Relaxed structures from a DFT study of a vacancy of Se in free-standing monolayer 1T-SnSe2

They can include metastable forms and reference structures, such as a clean host or a free molecule. Learned potentials proposed many of the starting structures, and made any amorphous part.

A slab (Se71Sn36, net moment 2 μB), relaxed in HSE06:
107
Lattice="22.9362 0 0 -11.4681 19.8634 0 0 0 19" pbc="T T F"
Se 3.957 4.483 7.844
Se 18.983 4.49 7.819
Se 11.475 17.506 7.847
Se 1.868 1.128 7.97
Se 5.74 1.117 7.997
Se 9.561 1.099 8.036
Se 13.375 1.109 8.034
Se 17.2 1.104 7.984
Se 21.072 1.146 7.971
Se -0.015 4.352 7.969
Se 7.674 4.416 7.993
Se 11.473 4.411 8.021
Se 15.24 4.418 7.984
Se -1.913 7.727 7.982
Se 1.92 7.741 7.988
Se 9.566 7.737 8.011
Se 13.372 7.73 8.008
Se 5.763 7.754 7.987
Se 17.173 7.768 7.984
Se -3.83 11.038 8.034
Se 0.01 11.033 8.03
Se 3.816 11.038 8.033
Se 7.653 11.032 8.022
Se 11.462 11.023 8.013
Se 15.297 11.034 8.022
Se -5.728 14.345 8.037
Se 1.913 14.346 8.045
Se 9.546 14.307 7.99
Se 13.392 14.32 7.995
Se -1.912 14.354 8.048
Se 5.729 14.351 8.035
Se -7.655 17.645 7.998
Se 3.83 17.65 8.032
Se 7.636 17.642 7.991
Se -3.815 17.652 8.038
Se -0.007 17.653 8.048
Sn 2.133 3.438 9.306
Sn 20.792 3.445 9.276
Sn 11.469 19.609 9.308
Sn 5.799 3.313 9.537
Sn 17.134 3.314 9.522
Sn 0.003 6.636 9.541
Sn 3.857 6.678 9.529
Sn 19.077 6.679 9.521
Sn 9.525 16.495 9.533
Sn 13.41 16.496 9.54
Sn 7.635 19.854 9.543
Sn 9.573 3.313 9.593
Sn 13.363 3.313 9.588
Sn 7.663 6.633 9.564
Sn 11.468 6.625 9.586
Sn 15.273 6.632 9.559
Sn -5.744 9.946 9.589
Sn -1.908 9.941 9.586
Sn 1.911 9.943 9.588
Sn 5.744 9.945 9.59
Sn 9.559 9.931 9.587
Sn 13.377 9.931 9.587
Sn -7.639 13.228 9.595
Sn -3.819 13.245 9.608
Sn 0 13.246 9.612
Sn 3.82 13.244 9.607
Sn 7.639 13.227 9.592
Sn 11.468 13.222 9.567
Sn 5.725 16.548 9.591
Sn -5.726 16.551 9.596
Sn -1.908 16.551 9.615
Sn 1.908 16.551 9.612
Sn -7.637 19.859 9.553
Sn -3.817 19.858 9.595
Sn 0 19.86 9.608
Sn 3.817 19.857 9.587
Se 19.206 2.258 11.038
Se -1.909 5.413 11.037
Se 15.305 2.218 11.142
Se 3.765 2.26 11.058
Se 1.912 5.446 11.054
Se 5.716 5.501 11.092
Se 9.549 5.524 11.15
Se 13.389 5.513 11.144
Se 17.221 5.507 11.085
Se -3.824 8.811 11.142
Se 0.008 8.801 11.14
Se 3.809 8.814 11.144
Se 7.653 8.824 11.148
Se 15.3 8.822 11.145
Se 9.564 12.135 11.15
Se 7.651 15.468 11.147
Se 11.474 15.474 11.095
Se -9.631 18.785 11.06
Se 5.761 18.767 11.142
Se 9.619 18.796 11.057
Se 7.621 2.217 11.151
Se 11.478 2.212 11.169
Se 11.461 8.833 11.152
Se -5.732 12.128 11.17
Se -1.914 12.13 11.171
Se 1.913 12.123 11.17
Se 5.732 12.139 11.171
Se 13.371 12.143 11.152
Se -7.665 15.467 11.153
Se -3.824 15.456 11.174
Se -0.006 15.453 11.181
Se 3.837 15.456 11.171
Se -5.764 18.778 11.152
Se -1.917 18.758 11.173
Se 1.917 18.767 11.171

A slab (Se71Sn36, charge -1, net moment 1 μB), relaxed in r2SCAN+rVV10:
107
Lattice="22.8928 0 0 -11.4464 19.8258 0 0 0 19" pbc="T T F"
Se 3.994 4.482 7.689
Se 18.913 4.483 7.694
Se -0.017 4.304 7.752
Se -1.931 7.699 7.789
Se 1.932 7.717 7.792
Se 1.984 1.053 7.867
Se 5.739 1.071 7.938
Se 17.157 1.063 7.941
Se 20.919 1.074 7.887
Se 7.672 4.407 7.895
Se 11.455 4.414 7.942
Se 15.196 4.408 7.897
Se 5.775 7.746 7.858
Se 9.561 7.743 7.932
Se 13.333 7.729 7.93
Se 17.122 7.76 7.864
Se -3.839 11.022 7.902
Se 0.014 11.016 7.872
Se 3.821 11.024 7.902
Se -1.908 14.314 7.936
Se 1.911 14.305 7.936
Se -0.008 17.616 7.949
Se 9.549 1.086 7.953
Se 13.345 1.097 7.957
Se 7.667 11.063 7.958
Se 11.439 11.066 7.993
Se 15.246 11.061 7.958
Se -5.733 14.317 7.973
Se 5.736 14.33 7.977
Se -7.654 17.597 8.014
Se -3.81 17.601 7.958
Se 3.829 17.603 7.96
Se 7.644 17.6 8.019
Se 9.57 14.382 8.058
Se 13.325 14.391 8.059
Se 11.453 17.82 8.246
Sn 2.135 3.344 9.078
Sn 20.751 3.351 9.095
Sn 0.003 6.576 9.312
Sn 5.784 3.285 9.444
Sn 17.104 3.29 9.447
Sn 3.847 6.63 9.365
Sn 19.046 6.632 9.369
Sn -1.903 9.898 9.43
Sn 1.907 9.9 9.433
Sn 9.553 3.305 9.52
Sn 13.337 3.304 9.524
Sn 7.649 6.619 9.47
Sn 11.447 6.621 9.518
Sn 15.244 6.619 9.471
Sn -5.732 9.925 9.489
Sn 5.735 9.926 9.486
Sn 9.546 9.933 9.541
Sn 13.349 9.932 9.541
Sn -3.814 13.211 9.516
Sn 0.001 13.205 9.494
Sn 3.819 13.213 9.518
Sn -1.906 16.511 9.526
Sn 1.908 16.512 9.527
Sn -7.648 19.811 9.549
Sn -3.806 19.812 9.527
Sn 0 19.814 9.533
Sn 3.807 19.813 9.528
Sn -7.633 13.234 9.572
Sn 7.636 13.236 9.573
Sn 11.448 13.249 9.629
Sn -5.723 16.523 9.566
Sn 5.725 16.526 9.57
Sn 7.648 19.813 9.558
Sn -9.54 16.565 9.69
Sn 9.545 16.568 9.692
Sn 0.006 0.156 9.927
Se -1.877 5.366 10.843
Se 1.883 5.382 10.84
Se 3.76 2.293 10.978
Se 19.148 2.291 10.988
Se 5.696 5.5 10.985
Se 17.198 5.514 10.991
Se 0.013 8.726 10.968
Se -3.795 8.751 11.01
Se 3.779 8.75 11.007
Se 7.615 2.223 11.09
Se 11.455 2.202 11.112
Se 15.259 2.223 11.093
Se 9.532 5.527 11.083
Se 13.362 5.516 11.082
Se 7.626 8.797 11.076
Se 11.438 8.805 11.111
Se 15.29 8.797 11.077
Se -5.694 12.075 11.105
Se -1.893 12.077 11.058
Se 1.897 12.066 11.057
Se 5.698 12.088 11.107
Se -3.788 15.401 11.114
Se -0.007 15.391 11.093
Se 3.807 15.401 11.117
Se -1.898 18.716 11.108
Se 1.899 18.726 11.11
Se -5.692 18.76 11.119
Se 5.691 18.752 11.123
Se 9.526 12.097 11.158
Se 13.372 12.107 11.16
Se -7.595 15.385 11.178
Se 7.587 15.39 11.179
Se 11.454 15.418 11.253
Se -9.34 18.669 11.306
Se 9.344 18.681 11.311

A slab (Se71Sn36, charge -1, net moment 1 μB), relaxed in r2SCAN+rVV10:
107
Lattice="22.8928 0 0 -11.4464 19.8258 0 0 0 19" pbc="T T F"
Se 3.972 4.509 7.7
Se 11.427 17.437 7.702
Se 5.721 1.125 7.812
Se 1.832 1.161 7.767
Se -7.639 17.601 7.814
Se 9.548 1.116 7.907
Se 20.918 1.06 7.87
Se 7.694 4.42 7.873
Se 0.019 4.473 7.883
Se 1.882 7.738 7.936
Se 9.562 7.717 7.928
Se 5.757 7.763 7.9
Se -0.026 11.012 7.949
Se 3.816 11.021 7.947
Se 7.633 11.001 7.938
Se 11.462 10.98 7.929
Se -5.722 14.313 7.91
Se -1.927 14.324 7.932
Se 1.901 14.327 7.934
Se 5.705 14.313 7.938
Se 9.521 14.281 7.892
Se 13.359 14.261 7.867
Se -3.829 17.612 7.886
Se -0.012 17.625 7.929
Se 3.79 17.627 7.937
Se 7.601 17.622 7.925
Se 13.352 1.109 7.956
Se 17.162 1.132 7.991
Se 11.489 4.396 7.95
Se 15.338 4.393 8.036
Se -1.932 7.708 8.003
Se 13.399 7.692 7.98
Se 17.21 7.652 8.039
Se -3.813 11 7.967
Se 15.283 10.963 7.953
Se 19.253 4.298 8.229
Sn 2.071 3.487 9.096
Sn 11.367 19.608 9.096
Sn 3.784 0.013 9.337
Sn 7.613 0.002 9.448
Sn 5.758 3.322 9.386
Sn -5.737 16.528 9.45
Sn 9.489 16.476 9.442
Sn 13.354 16.482 9.383
Sn 11.439 0.001 9.509
Sn 15.262 -0.002 9.542
Sn 19.07 0.018 9.536
Sn 9.553 3.305 9.492
Sn 7.648 6.619 9.477
Sn 11.465 6.603 9.534
Sn 3.833 6.674 9.453
Sn 1.899 9.928 9.519
Sn 5.729 9.927 9.521
Sn 9.548 9.906 9.515
Sn 13.367 9.895 9.534
Sn -3.823 13.215 9.517
Sn -0.011 13.221 9.516
Sn 3.803 13.223 9.518
Sn 7.622 13.204 9.514
Sn 11.445 13.194 9.471
Sn 15.265 13.199 9.492
Sn -1.922 16.526 9.496
Sn 1.895 16.524 9.509
Sn 5.704 16.518 9.505
Sn 13.369 3.296 9.554
Sn -0.02 6.602 9.55
Sn 15.289 6.589 9.608
Sn -5.711 9.897 9.561
Sn -1.907 9.907 9.557
Sn 17.208 3.281 9.666
Sn -3.778 6.578 9.674
Sn -1.774 3.219 9.92
Se 3.666 2.252 10.859
Se -9.64 18.809 10.862
Se 7.57 2.218 11.024
Se 1.944 5.404 10.989
Se 5.714 5.483 11.002
Se 11.445 15.442 10.992
Se -7.669 15.476 11.022
Se 9.631 18.72 10.982
Se -5.805 18.754 10.99
Se 11.401 2.197 11.097
Se 9.516 5.491 11.078
Se 13.341 5.495 11.144
Se 0.036 8.827 11.112
Se 3.831 8.809 11.091
Se 7.633 8.804 11.083
Se 11.446 8.821 11.105
Se 15.253 8.826 11.144
Se -5.734 12.144 11.105
Se -1.919 12.128 11.108
Se 1.912 12.125 11.098
Se 5.713 12.111 11.103
Se 9.556 12.111 11.081
Se 13.341 12.122 11.077
Se -3.853 15.449 11.063
Se -0.018 15.439 11.085
Se 3.801 15.416 11.09
Se 7.648 15.423 11.08
Se -1.943 18.729 11.063
Se 1.881 18.709 11.098
Se 5.733 18.676 11.099
Se 15.215 2.188 11.155
Se 17.163 5.498 11.23
Se -3.821 8.859 11.163
Se 18.922 2.053 11.29
Se -1.85 5.701 11.3

A slab (Se71Sn36, charge -2), relaxed in r2SCAN+rVV10:
107
Lattice="22.8928 0 0 -11.4464 19.8258 0 0 0 19" pbc="T T F"
Se 18.895 4.51 7.719
Se 20.941 1.125 7.834
Se -0.047 4.415 7.821
Se 2.072 0.997 7.878
Se 17.171 1.078 7.919
Se 15.182 4.42 7.929
Se -1.891 7.712 7.906
Se 17.117 7.771 7.926
Se 9.554 1.089 8.029
Se 13.335 1.104 7.986
Se 11.417 4.404 8.012
Se 1.935 7.709 7.955
Se 5.721 7.679 8.031
Se 9.513 7.718 8.032
Se 13.326 7.727 7.989
Se -3.83 11.03 7.982
Se 0.03 11.016 7.961
Se 3.817 11.014 7.995
Se 7.638 11.019 8.029
Se 11.428 11.042 8.039
Se 15.248 11.047 8.015
Se -5.708 14.31 8.033
Se -1.906 14.318 8.003
Se 1.922 14.309 7.994
Se 5.728 14.32 8.003
Se -3.788 17.606 8.028
Se -0.001 17.621 8.004
Se 3.83 17.598 7.969
Se 7.647 17.599 7.978
Se 5.752 1.091 8.05
Se 3.78 4.355 8.071
Se 7.593 4.399 8.052
Se 9.567 14.347 8.053
Se 13.337 14.365 8.071
Se -7.614 17.601 8.06
Se 11.471 17.716 8.127
Sn 20.783 3.412 9.083
Sn 17.125 3.301 9.448
Sn -3.835 6.645 9.441
Sn 19.122 0.002 9.502
Sn 0.02 6.567 9.48
Sn 15.243 6.62 9.518
Sn -1.898 9.902 9.521
Sn 1.905 9.888 9.546
Sn 3.826 19.822 9.53
Sn 1.863 3.179 9.59
Sn 5.704 3.273 9.644
Sn 9.526 3.297 9.615
Sn 13.337 3.305 9.559
Sn 3.788 6.566 9.605
Sn 7.61 6.597 9.621
Sn 11.429 6.613 9.59
Sn -5.732 9.927 9.557
Sn 5.715 9.903 9.592
Sn 9.532 9.919 9.61
Sn 13.342 9.928 9.593
Sn -7.631 13.234 9.622
Sn -3.809 13.214 9.585
Sn 0.007 13.205 9.562
Sn 3.824 13.212 9.575
Sn 7.637 13.233 9.602
Sn 11.447 13.246 9.638
Sn -5.715 16.523 9.626
Sn -1.9 16.516 9.589
Sn 1.92 16.52 9.565
Sn 5.742 16.536 9.561
Sn 9.562 16.576 9.641
Sn -7.631 19.824 9.616
Sn -3.812 19.817 9.62
Sn 0.004 19.821 9.585
Sn 0.08 0.139 9.672
Sn -9.525 16.563 9.672
Se -1.916 5.364 10.938
Se 19.191 2.284 10.952
Se 17.179 5.505 11.03
Se 15.291 2.232 11.1
Se 13.373 5.508 11.13
Se -3.823 8.764 11.093
Se -0.019 8.766 11.086
Se 3.795 8.798 11.145
Se 15.275 8.794 11.13
Se -1.906 12.097 11.134
Se 1.911 12.091 11.136
Se 0.012 15.409 11.148
Se 3.834 15.424 11.142
Se 1.921 18.733 11.138
Se 5.74 18.764 11.1
Se 7.648 2.215 11.207
Se 11.488 2.197 11.168
Se 5.714 5.499 11.199
Se 9.54 5.521 11.187
Se 1.84 5.598 11.174
Se 7.634 8.811 11.183
Se 11.441 8.813 11.174
Se -5.695 12.08 11.168
Se 5.708 12.123 11.169
Se 9.537 12.111 11.192
Se 13.348 12.109 11.196
Se -7.626 15.393 11.219
Se -3.783 15.394 11.178
Se 7.625 15.436 11.164
Se 11.451 15.43 11.228
Se -5.703 18.72 11.196
Se -1.873 18.71 11.176
Se 9.403 18.735 11.216
Se 3.902 2.142 11.251
Se -9.416 18.679 11.281

A slab (Se71Sn36, charge -2, net moment 2 μB), relaxed in r2SCAN+rVV10:
107
Lattice="22.8928 0 0 -11.4464 19.8258 0 0 0 19" pbc="T T F"
Se -0.002 4.31 7.745
Se 3.984 4.487 7.692
Se 18.908 4.486 7.697
Se -1.937 7.703 7.8
Se 1.934 7.703 7.799
Se 1.973 1.057 7.871
Se 5.741 1.063 7.933
Se 9.546 1.087 7.949
Se 17.15 1.063 7.937
Se 20.92 1.058 7.874
Se 7.685 4.413 7.89
Se 11.446 4.421 7.939
Se 15.206 4.413 7.895
Se 5.768 7.747 7.863
Se 9.562 7.732 7.929
Se 13.33 7.732 7.93
Se 17.123 7.747 7.866
Se -3.83 11.024 7.907
Se -0.001 11.02 7.882
Se 3.827 11.025 7.908
Se -1.907 14.302 7.939
Se 1.905 14.302 7.941
Se 0 17.618 7.946
Se 13.346 1.087 7.952
Se 7.654 11.067 7.957
Se 11.446 11.07 7.988
Se 15.237 11.066 7.958
Se -5.736 14.319 7.973
Se 5.734 14.32 7.976
Se -7.652 17.603 8.011
Se -3.819 17.607 7.953
Se 3.817 17.607 7.958
Se 7.649 17.603 8.014
Se 9.565 14.385 8.054
Se 13.325 14.385 8.054
Se 11.445 17.83 8.246
Sn 2.136 3.346 9.083
Sn 20.758 3.345 9.088
Sn -0.001 6.573 9.321
Sn 5.787 3.287 9.443
Sn 17.104 3.287 9.448
Sn 3.846 6.629 9.372
Sn 19.046 6.629 9.376
Sn -1.905 9.896 9.443
Sn 1.903 9.896 9.444
Sn 9.554 3.305 9.519
Sn 13.337 3.305 9.522
Sn 7.649 6.619 9.47
Sn 11.445 6.621 9.517
Sn 15.242 6.619 9.473
Sn 5.733 9.924 9.492
Sn 9.544 9.933 9.539
Sn 13.347 9.933 9.54
Sn 17.159 9.925 9.493
Sn -3.817 13.21 9.521
Sn -0.001 13.202 9.502
Sn 3.815 13.21 9.523
Sn -1.907 16.51 9.526
Sn 1.905 16.51 9.528
Sn -7.648 19.815 9.547
Sn -3.806 19.813 9.521
Sn -0.001 19.814 9.531
Sn 3.804 19.813 9.525
Sn 7.645 19.815 9.55
Sn -7.636 13.236 9.57
Sn 7.634 13.236 9.571
Sn 11.445 13.25 9.623
Sn -5.724 16.525 9.563
Sn 5.722 16.525 9.568
Sn -9.544 16.571 9.689
Sn 9.541 16.57 9.69
Sn -0.001 0.168 9.927
Se 1.885 5.374 10.848
Se -1.886 5.375 10.851
Se 3.752 2.286 10.983
Se 19.139 2.285 10.987
Se 5.694 5.51 10.99
Se 17.197 5.511 10.994
Se -3.791 8.743 11.02
Se -0.001 8.718 10.983
Se 3.789 8.742 11.018
Se 7.625 2.216 11.089
Se 11.445 2.197 11.113
Se 15.266 2.216 11.093
Se 9.534 5.527 11.083
Se 13.356 5.527 11.085
Se 7.616 8.795 11.08
Se 11.445 8.8 11.111
Se 15.275 8.796 11.082
Se -5.702 12.089 11.109
Se -1.895 12.076 11.067
Se 1.892 12.076 11.068
Se 5.7 12.088 11.11
Se -3.8 15.398 11.117
Se -0.002 15.386 11.098
Se 3.797 15.398 11.12
Se -1.903 18.725 11.106
Se 1.899 18.725 11.109
Se -5.689 18.76 11.115
Se 5.687 18.76 11.119
Se 9.522 12.108 11.157
Se 13.37 12.109 11.157
Se -7.595 15.385 11.175
Se 7.594 15.384 11.177
Se 11.446 15.418 11.25
Se -9.341 18.683 11.307
Se 9.339 18.682 11.308

A slab (Se71Sn36, charge -2), relaxed in HSE06:
107
Lattice="22.9362 0 0 -11.4681 19.8634 0 0 0 19" pbc="T T F"
Se 18.878 4.551 7.697
Se 20.943 1.135 7.796
Se -0.066 4.469 7.801
Se 2.142 0.971 7.916
Se 17.185 1.093 7.904
Se 15.203 4.434 7.927
Se -1.909 7.745 7.907
Se 17.142 7.792 7.927
Se 0.024 11.041 7.941
Se 3.83 17.634 7.939
Se 9.576 1.098 8.027
Se 13.364 1.109 7.971
Se 11.424 4.418 8.02
Se 1.945 7.721 7.962
Se 9.525 7.725 8.045
Se 13.338 7.749 7.996
Se -3.834 11.047 7.972
Se 3.827 11.03 7.978
Se 7.645 11.035 8.024
Se 11.452 11.062 8.043
Se 15.267 11.072 8.018
Se -5.718 14.333 8.026
Se -1.905 14.34 7.976
Se 1.923 14.339 7.962
Se 5.74 14.345 7.975
Se -3.792 17.64 8.017
Se 7.665 17.63 7.956
Se 0.008 17.654 7.976
Se 5.791 1.088 8.077
Se 7.601 4.401 8.086
Se 5.716 7.683 8.06
Se 9.584 14.382 8.055
Se 13.37 14.392 8.082
Se -7.602 17.616 8.076
Se 3.76 4.348 8.163
Se 11.497 17.747 8.158
Sn 20.805 3.438 8.988
Sn 17.152 3.307 9.423
Sn -3.844 6.668 9.424
Sn 19.171 0.009 9.46
Sn 13.361 3.313 9.543
Sn 0.021 6.567 9.467
Sn 15.266 6.636 9.506
Sn -5.745 9.948 9.543
Sn -1.904 9.926 9.492
Sn 1.906 9.902 9.522
Sn 0.009 13.23 9.516
Sn 3.833 13.237 9.53
Sn -1.899 16.546 9.546
Sn 1.927 16.552 9.515
Sn 5.758 16.574 9.518
Sn 3.832 19.861 9.49
Sn 9.543 3.301 9.61
Sn 3.775 6.567 9.645
Sn 7.612 6.604 9.634
Sn 11.443 6.627 9.584
Sn 5.719 9.921 9.572
Sn 9.545 9.939 9.596
Sn 13.362 9.952 9.583
Sn -3.814 13.239 9.554
Sn -7.644 13.26 9.607
Sn 7.648 13.262 9.569
Sn 11.467 13.281 9.629
Sn -5.717 16.546 9.609
Sn 9.581 16.622 9.636
Sn -7.628 19.854 9.639
Sn -3.808 19.853 9.61
Sn 0.008 19.858 9.553
Sn 0.111 0.156 9.711
Sn 1.835 3.136 9.714
Sn 5.706 3.266 9.682
Sn -9.532 16.602 9.679
Se 19.214 2.308 10.884
Se -1.949 5.38 10.886
Se 17.207 5.516 10.991
Se -0.046 8.81 11.041
Se 5.728 18.81 11.037
Se 11.514 2.202 11.134
Se 15.321 2.236 11.059
Se 13.391 5.524 11.102
Se -3.833 8.789 11.06
Se 11.466 8.83 11.147
Se 15.291 8.816 11.102
Se 3.816 8.85 11.12
Se -5.707 12.104 11.133
Se -1.905 12.126 11.082
Se 1.909 12.127 11.08
Se 5.721 12.148 11.116
Se -3.781 15.419 11.132
Se 0.022 15.437 11.085
Se 7.625 15.446 11.115
Se 3.834 15.459 11.078
Se -1.863 18.74 11.132
Se 1.927 18.762 11.081
Se 7.71 2.209 11.197
Se 5.733 5.516 11.216
Se 9.569 5.528 11.17
Se 1.826 5.734 11.215
Se 7.643 8.841 11.159
Se 9.546 12.137 11.156
Se 13.376 12.125 11.167
Se -7.616 15.394 11.195
Se 11.468 15.453 11.211
Se -5.672 18.724 11.173
Se 9.326 18.725 11.209
Se 3.998 2.09 11.303
Se -9.37 18.669 11.301

A slab (Se71Sn36, charge +1, net moment 1 μB), relaxed in HSE06:
107
Lattice="22.9362 0 0 -11.4681 19.8634 0 0 0 19" pbc="T T F"
Se 3.99 4.5 7.773
Se 18.942 4.5 7.774
Se -0.003 4.337 7.887
Se -1.929 7.73 7.914
Se 1.924 7.73 7.913
Se 5.775 7.771 7.95
Se 1.929 1.105 7.986
Se 5.74 1.088 8.005
Se 9.562 1.098 8.031
Se 13.37 1.098 8.032
Se 17.192 1.088 8.006
Se 21.002 1.105 7.986
Se 7.693 4.416 7.973
Se 11.466 4.417 8.012
Se 15.239 4.416 7.974
Se 9.571 7.746 8
Se 13.361 7.746 8
Se 17.156 7.771 7.951
Se -3.833 11.043 8.003
Se -0.003 11.036 7.987
Se 3.828 11.043 8.002
Se 7.658 11.061 8.025
Se 11.466 11.058 8.039
Se 15.274 11.061 8.026
Se -5.739 14.35 8.048
Se -1.915 14.344 8.034
Se 1.91 14.344 8.033
Se 5.734 14.35 8.047
Se -3.826 17.643 8.041
Se -0.002 17.649 8.041
Se 3.821 17.643 8.041
Se 9.562 14.365 8.07
Se 13.37 14.365 8.071
Se -7.654 17.64 8.055
Se 7.649 17.641 8.055
Se 11.466 17.658 8.086
Sn 2.162 3.411 9.185
Sn 20.769 3.411 9.186
Sn -0.002 6.618 9.431
Sn 5.807 3.303 9.513
Sn 17.124 3.303 9.513
Sn 7.666 6.634 9.535
Sn 15.266 6.634 9.535
Sn 3.861 6.665 9.457
Sn 19.07 6.665 9.458
Sn -1.913 9.934 9.534
Sn 1.909 9.934 9.533
Sn 9.574 3.311 9.581
Sn 13.357 3.311 9.581
Sn 11.466 6.629 9.574
Sn 5.744 9.947 9.561
Sn 9.56 9.942 9.59
Sn 13.372 9.942 9.591
Sn 17.188 9.947 9.562
Sn -7.645 13.242 9.617
Sn -3.823 13.242 9.595
Sn -0.002 13.24 9.586
Sn 3.818 13.242 9.594
Sn 7.64 13.241 9.616
Sn 11.466 13.246 9.633
Sn -5.727 16.549 9.618
Sn -1.91 16.546 9.607
Sn 1.905 16.546 9.607
Sn 5.723 16.549 9.617
Sn -7.636 19.85 9.593
Sn 7.631 19.85 9.594
Sn -3.811 19.852 9.592
Sn -0.002 19.854 9.602
Sn 3.806 19.853 9.593
Sn -9.539 16.536 9.657
Sn 9.534 16.536 9.657
Sn 11.465 19.763 9.651
Se -1.891 5.396 10.935
Se 1.887 5.396 10.934
Se 3.759 2.286 11.025
Se 19.174 2.286 11.026
Se 5.708 5.512 11.046
Se 17.224 5.512 11.047
Se 7.636 2.223 11.139
Se 15.295 2.223 11.14
Se 9.545 5.525 11.129
Se 13.387 5.524 11.129
Se -3.805 8.785 11.089
Se -0.002 8.762 11.062
Se 3.8 8.785 11.088
Se 7.631 8.815 11.126
Se 11.466 8.824 11.148
Se 15.3 8.815 11.127
Se -1.907 12.105 11.136
Se 1.902 12.105 11.135
Se 11.466 2.211 11.159
Se -5.719 12.114 11.16
Se 5.715 12.114 11.159
Se 9.55 12.129 11.178
Se 13.382 12.129 11.179
Se -7.626 15.436 11.197
Se -3.816 15.441 11.173
Se -0.002 15.435 11.166
Se 3.812 15.441 11.173
Se 7.621 15.436 11.196
Se 11.466 15.456 11.207
Se -9.471 18.739 11.226
Se 9.467 18.738 11.227
Se -5.727 18.781 11.164
Se -1.91 18.76 11.167
Se 1.905 18.759 11.167
Se 5.722 18.781 11.164

A slab (Se71Sn36), relaxed in HSE06:
107
Lattice="22.9362 0 0 -11.4681 19.8634 0 0 0 19" pbc="T T F"
Se 3.958 4.494 7.837
Se 18.979 4.495 7.828
Se 11.469 17.501 7.828
Se 21.102 1.15 7.946
Se 5.766 1.124 7.984
Se 9.547 1.113 8.033
Se 13.387 1.113 8.03
Se 17.169 1.123 7.976
Se 1.836 1.151 7.952
Se 0.002 4.328 7.953
Se 7.685 4.406 7.998
Se 11.467 4.42 8.031
Se 15.25 4.406 7.992
Se -1.942 7.746 7.981
Se 1.943 7.745 7.984
Se 9.578 7.739 8.027
Se 13.356 7.739 8.024
Se 5.746 7.765 7.998
Se 17.191 7.766 7.993
Se -3.824 11.026 8.033
Se 0 11.038 8.026
Se 3.825 11.025 8.034
Se 7.649 11.033 8.032
Se 11.468 11.011 8.025
Se 15.287 11.035 8.031
Se 5.744 14.35 8.031
Se 9.528 14.316 7.993
Se 13.408 14.317 7.994
Se -5.744 14.351 8.033
Se -1.898 14.355 8.037
Se 1.898 14.354 8.036
Se -7.643 17.621 7.982
Se -0.001 17.642 8.035
Se 7.644 17.619 7.976
Se -3.822 17.657 8.026
Se 3.821 17.656 8.022
Sn 2.137 3.442 9.287
Sn 20.799 3.442 9.279
Sn 11.468 19.604 9.277
Sn 3.829 -0.002 9.535
Sn 5.798 3.311 9.535
Sn 17.138 3.31 9.526
Sn 0 6.63 9.534
Sn -3.853 6.679 9.528
Sn 3.854 6.679 9.535
Sn -9.523 16.5 9.529
Sn 9.523 16.499 9.527
Sn 7.639 19.861 9.527
Sn 9.572 3.313 9.598
Sn 13.364 3.313 9.594
Sn 7.661 6.631 9.577
Sn 11.468 6.625 9.601
Sn 15.276 6.631 9.571
Sn -5.743 9.946 9.595
Sn -1.908 9.941 9.583
Sn 1.908 9.941 9.585
Sn 5.743 9.946 9.598
Sn 9.558 9.932 9.602
Sn 13.377 9.932 9.6
Sn -7.639 13.23 9.595
Sn -3.819 13.246 9.602
Sn 0 13.248 9.602
Sn 3.819 13.246 9.601
Sn 7.638 13.229 9.595
Sn 11.468 13.226 9.573
Sn -5.726 16.554 9.584
Sn -1.908 16.552 9.602
Sn 1.908 16.552 9.6
Sn 5.725 16.554 9.58
Sn -3.818 19.858 9.584
Sn 0 19.861 9.6
Sn 3.818 19.858 9.579
Se 3.745 2.283 11.047
Se 19.192 2.283 11.038
Se -1.938 5.412 11.042
Se 1.936 5.414 11.047
Se -9.663 18.792 11.041
Se 9.661 18.792 11.038
Se 7.627 2.208 11.148
Se 15.311 2.208 11.141
Se 5.696 5.497 11.096
Se 17.24 5.496 11.089
Se -3.813 8.813 11.144
Se -0.001 8.82 11.137
Se 3.812 8.814 11.148
Se -7.656 15.468 11.145
Se 7.655 15.469 11.142
Se 11.467 15.496 11.09
Se -5.742 18.766 11.137
Se 5.743 18.767 11.131
Se 11.469 2.223 11.171
Se 9.563 5.512 11.16
Se 13.375 5.512 11.157
Se 7.643 8.838 11.161
Se 11.469 8.83 11.165
Se 15.294 8.837 11.157
Se -5.747 12.133 11.171
Se -1.898 12.124 11.163
Se 1.898 12.124 11.163
Se 5.747 12.134 11.172
Se 9.548 12.14 11.158
Se 13.388 12.139 11.157
Se -3.83 15.47 11.163
Se 0 15.451 11.168
Se 3.831 15.471 11.161
Se -1.932 18.758 11.163
Se 1.933 18.759 11.16
